Relaxed structures: Amm2 BaTiO3(100) on I-42m Ag2ZnSnS4(001)

2 cells of BaTiO3(100) on 1 of Ag2ZnSnS4(001), with [001] along [100]; the film is strained by −3.8% and −4.1% in the plane and +4.8% along its normal. The learned potential PET-MAD placed the film on the substrate, for up to three pairs of terminations. DFT then relaxed up to 6 Å on each side of the interface, with the rest of the substrate held and the rest of the film rigid, and the same atoms of each slab alone.

The interface (8 Ag, 10 Ba, 30 O, 16 S, 4 Sn, 10 Ti and 4 Zn atoms), relaxed in r2SCAN+rVV10:
82
Lattice="5.4507 0 0 0 5.4507 0 0 0 56" pbc="T T F"
Ag 2.716 0.005 6.617
S 1.13 1.625 7.029
S 4.308 3.839 7.024
Zn 2.724 2.728 8.415
Sn 5.448 0.004 8.474
S 4.025 1.396 9.864
S 1.421 4.066 9.863
Ag 2.725 0 11.505
Ag 0 2.725 11.505
S 1.328 1.328 13.144
S 4.122 4.122 13.144
Zn 0 0 14.543
Sn 2.725 2.725 14.543
S 4.122 1.328 15.942
S 1.328 4.122 15.942
Ag 2.725 0 17.581
Ag 0 2.725 17.581
S 1.397 1.397 19.22
S 4.054 4.054 19.22
Sn 0 0 20.619
Zn 2.725 2.725 20.619
S 4.054 1.397 22.018
S 1.397 4.054 22.018
Ag 2.725 0 23.657
Ag 0 2.725 23.657
S 4.125 4.127 25.239
S 1.349 1.35 25.281
Sn 2.763 2.765 26.724
Zn 5.44 5.448 26.675
S 4.062 1.26 28.072
S 1.254 4.067 28.069
Ag 1.273 1.288 29.116
O 2.621 2.648 30.763
O 5.374 2.675 30.825
O 2.643 5.405 30.822
O 5.391 5.418 30.759
Ti 4.04 1.329 30.941
Ti 1.321 4.044 30.941
O 4.025 1.318 32.81
O 1.301 4.042 32.809
Ba 1.304 1.318 32.9
Ba 4.032 4.047 32.87
O 2.664 2.682 34.928
O 5.389 2.68 34.932
O 2.663 5.407 34.932
O 5.386 5.403 34.927
Ti 4.033 1.323 35.047
Ti 1.308 4.047 35.047
O 4.025 1.318 36.931
O 1.3 4.043 36.931
Ba 1.309 1.325 37.083
Ba 4.034 4.05 37.083
O 2.643 2.665 39.071
O 5.388 2.663 39.07
O 2.662 5.389 39.07
O 5.369 5.39 39.071
Ti 4.053 1.337 39.238
Ti 1.328 4.063 39.238
O 4.025 1.318 41.092
O 1.3 4.043 41.092
Ba 1.309 1.325 41.243
Ba 4.034 4.05 41.243
O 2.643 2.665 43.232
O 5.388 2.663 43.231
O 2.662 5.389 43.231
O 5.369 5.39 43.232
Ti 4.053 1.337 43.399
Ti 1.328 4.063 43.399
Ba 1.313 1.327 45.333
O 4.032 1.322 45.296
O 1.307 4.048 45.296
Ba 4.038 4.052 45.333
O 2.67 2.684 47.416
O 5.397 2.684 47.416
O 2.672 5.409 47.416
O 5.395 5.41 47.416
Ti 4.032 1.323 47.477
Ti 1.306 4.048 47.477
Ba 1.311 1.325 49.396
O 4.031 1.322 49.38
O 1.306 4.048 49.38
Ba 4.036 4.05 49.396

The strained slab of Amm2 BaTiO3(100) alone (10 Ba, 30 O and 10 Ti atoms), relaxed in r2SCAN+rVV10:
50
Lattice="5.4507 0 0 0 5.4507 0 0 0 32" pbc="T T F"
O 2.651 2.676 6.667
O 5.377 2.675 6.665
O 2.651 5.401 6.665
O 5.377 5.402 6.667
Ti 4.002 1.312 6.844
Ti 1.277 4.037 6.844
O 4.007 1.312 8.697
O 1.282 4.037 8.697
Ba 1.282 1.313 8.765
Ba 4.007 4.038 8.765
O 2.643 2.672 10.822
O 5.37 2.671 10.822
O 2.643 5.398 10.822
O 5.367 5.396 10.822
Ti 4.008 1.318 10.943
Ti 1.282 4.043 10.943
O 4.002 1.311 12.823
O 1.277 4.037 12.823
Ba 1.286 1.318 12.975
Ba 4.011 4.043 12.975
O 2.62 2.658 14.964
O 5.365 2.657 14.962
O 2.639 5.382 14.962
O 5.346 5.384 14.964
Ti 4.03 1.331 15.131
Ti 1.305 4.056 15.131
O 4.002 1.311 16.984
O 1.277 4.037 16.984
Ba 1.286 1.318 17.136
Ba 4.011 4.043 17.136
O 2.62 2.658 19.125
O 5.365 2.657 19.123
O 2.639 5.382 19.123
O 5.346 5.384 19.125
Ti 4.03 1.331 19.292
Ti 1.305 4.056 19.292
Ba 1.29 1.32 21.226
O 4.009 1.316 21.189
O 1.284 4.041 21.189
Ba 4.015 4.045 21.226
O 2.647 2.678 23.309
O 5.374 2.677 23.309
O 2.649 5.402 23.309
O 5.372 5.403 23.309
Ti 4.009 1.316 23.37
Ti 1.284 4.042 23.37
Ba 1.288 1.318 25.289
O 4.008 1.315 25.272
O 1.283 4.041 25.272
Ba 4.013 4.044 25.289

The interface (8 Ag, 10 Ba, 30 O, 16 S, 4 Sn, 10 Ti and 4 Zn atoms), relaxed in r2SCAN+rVV10:
82
Lattice="5.4507 0 0 0 5.4507 0 0 0 57.6" pbc="T T F"
Ag 2.716 0.005 7.114
S 1.13 1.625 7.525
S 4.308 3.839 7.521
Zn 2.724 2.728 8.912
Sn 5.448 0.004 8.971
S 4.025 1.396 10.361
S 1.421 4.066 10.36
Ag 2.725 0 12.002
Ag 0 2.725 12.002
S 1.328 1.328 13.641
S 4.122 4.122 13.641
Zn 0 0 15.04
Sn 2.725 2.725 15.04
S 4.122 1.328 16.439
S 1.328 4.122 16.439
Ag 2.725 0 18.078
Ag 0 2.725 18.078
S 1.397 1.397 19.717
S 4.054 4.054 19.717
Sn 0 0 21.116
Zn 2.725 2.725 21.116
S 4.054 1.397 22.514
S 1.397 4.054 22.514
Ag 2.725 0 24.154
Ag 0 2.725 24.154
S 1.314 1.342 25.785
S 4.156 4.128 25.783
Zn 0.009 0.009 27.215
Sn 2.737 2.735 27.16
S 3.958 1.201 28.586
S 1.516 4.272 28.583
Ag 0.034 2.714 29.717
O 0.058 2.711 31.872
Ba 2.78 2.713 31.967
Ba 0.058 5.438 31.979
O 2.784 5.439 32.067
O 1.41 1.359 33.968
O 4.156 1.36 33.97
O 1.411 4.066 33.968
O 4.156 4.066 33.968
Ti 2.784 5.439 33.957
Ti 0.058 2.714 34.114
O 0.058 2.714 35.998
O 2.782 5.439 36.044
Ba 2.786 2.714 36.088
Ba 0.06 5.44 36.089
O 1.399 1.335 38.1
O 4.143 1.334 38.098
O 1.418 4.059 38.098
O 4.124 4.061 38.1
Ti 2.809 0.008 38.267
Ti 0.084 2.733 38.267
O 0.055 2.714 40.12
O 2.78 5.439 40.12
Ba 2.79 2.72 40.272
Ba 0.065 5.446 40.272
O 1.399 1.335 42.261
O 4.143 1.334 42.259
O 1.418 4.059 42.259
O 4.124 4.061 42.261
Ti 2.809 0.008 42.428
Ti 0.084 2.733 42.428
O 0.055 2.714 44.281
O 2.78 5.439 44.281
Ba 2.79 2.72 44.433
Ba 0.065 5.446 44.433
O 4.148 1.35 46.413
O 1.422 1.351 46.411
O 1.423 4.075 46.413
O 4.147 4.077 46.411
Ti 0.06 2.721 46.484
Ti 2.785 5.446 46.484
Ba 0.06 0.001 48.524
O 0.06 2.712 48.457
Ba 2.785 2.726 48.524
O 2.786 5.437 48.457
Ti 2.784 0.057 50.404
Ti 0.058 2.783 50.404
O 1.427 1.293 50.518
O 4.147 1.292 50.525
O 1.421 4.017 50.525
O 4.152 4.019 50.518

The strained slab of Amm2 BaTiO3(100) alone (10 Ba, 30 O and 10 Ti atoms), relaxed in r2SCAN+rVV10:
50
Lattice="5.4507 0 0 0 5.4507 0 0 0 32" pbc="T T F"
O 0.064 2.72 6.748
O 2.788 5.446 6.749
Ba 2.789 2.721 6.752
Ba 0.064 5.448 6.752
O 1.424 1.356 8.715
O 4.151 1.358 8.715
Ti 0.064 2.721 8.745
O 1.427 4.082 8.715
O 4.151 4.083 8.714
Ti 2.789 5.446 8.744
O 0.062 2.721 10.751
Ba 2.792 2.721 10.816
Ba 0.067 5.447 10.816
O 2.788 5.447 10.752
O 1.404 1.343 12.819
O 4.148 1.342 12.818
O 1.423 4.067 12.818
O 4.129 4.069 12.819
Ti 2.814 0.015 12.986
Ti 0.088 2.741 12.986
O 0.06 2.722 14.84
O 2.785 5.447 14.84
Ba 0.069 0.003 14.992
Ba 2.795 2.728 14.992
O 1.404 1.343 16.98
O 4.148 1.342 16.979
O 1.423 4.067 16.979
O 4.129 4.069 16.98
Ti 2.814 0.015 17.147
Ti 0.088 2.741 17.147
O 0.06 2.722 19.001
O 2.785 5.447 19.001
Ba 0.069 0.003 19.152
Ba 2.795 2.728 19.152
O 1.427 1.359 21.131
O 4.153 1.357 21.132
O 1.428 4.083 21.132
O 4.152 4.085 21.131
Ti 2.79 0.003 21.204
Ti 0.065 2.729 21.204
Ba 0.065 0.009 23.244
O 0.065 2.72 23.177
Ba 2.79 2.734 23.244
O 2.791 5.445 23.177
Ti 2.788 0.065 25.124
Ti 0.063 2.79 25.124
O 1.432 1.301 25.238
O 4.152 1.3 25.244
O 1.426 4.025 25.244
O 4.157 4.026 25.238
